Relaxed point defects in Ra2FeNbO6 (R-3m)

Each is one defect in a periodic cell, named by the atoms that it adds and removes. Nearby atoms may have rearranged, and its site needn't be the most stable one. Unless it was free, the lattice is the bulk crystal's, which may come from another functional.

One O vacancy (Fe6Nb6O35Ra12), relaxed in r2SCAN:
59
Lattice="8.7434 5.048 0 0 -10.096 0 -2.9145 -21.8747 -9.559" pbc="T T T"
Ra 2.904 -21.88 -9.557
O 5.823 -21.86 -9.553
O -1.452 -24.393 -9.548
O 1.458 -24.419 -9.546
Nb -0.01 -23.557 -8.284
Nb 5.829 -23.527 -8.313
Nb 2.925 -18.511 -8.278
O 5.834 -15.074 -7.295
O 0.002 -25.188 -7.223
O -1.399 -22.752 -7.214
O 1.412 -22.746 -7.232
O 4.42 -22.738 -7.234
O 2.909 -20.143 -7.237
O -1.508 -17.686 -7.233
O 1.507 -17.699 -7.24
O 4.315 -17.708 -7.225
Ra 0.015 -20.181 -7.139
Ra 5.831 -20.182 -7.134
Ra 2.898 -15.134 -7.13
Fe 5.839 -16.561 -5.912
Fe -0.013 -16.807 -5.811
Fe 2.919 -11.774 -5.811
O -0.01 -18.506 -4.782
Ra 2.879 -18.511 -4.778
O 1.457 -15.985 -4.78
O -1.46 -15.931 -4.81
Ra 0.035 -13.46 -4.781
O 2.924 -13.465 -4.777
Ra 5.829 -13.461 -4.779
O 1.457 -10.937 -4.78
O 4.368 -10.888 -4.819
O 4.375 -16.039 -4.749
O 7.29 -5.939 -4.74
Fe 2.928 -15.164 -3.748
Fe -0.004 -10.101 -3.748
Fe 5.819 -10.362 -3.647
Ra 2.899 -11.79 -2.42
Ra 0.016 -6.741 -2.429
Ra 5.827 -6.741 -2.425
O 0.006 -11.828 -2.322
O 1.503 -9.225 -2.327
O 4.313 -9.219 -2.345
O 7.343 -9.215 -2.334
O 2.912 -6.782 -2.336
O 1.407 -4.176 -2.319
O 4.422 -4.189 -2.326
O 7.238 -4.185 -2.325
O 5.824 -1.753 -2.264
Nb 2.924 -8.414 -1.275
Nb -0.011 -3.363 -1.281
Nb 5.829 -3.396 -1.246
Ra 0.011 -10.09 -0.002
O 1.457 -7.552 -0.013
O 4.366 -7.578 -0.011
O 5.835 -5.062 -0.006
Ra 2.914 -5.048 0
O 7.286 -2.524 0
O 2.914 0 0
O 7.286 2.524 0
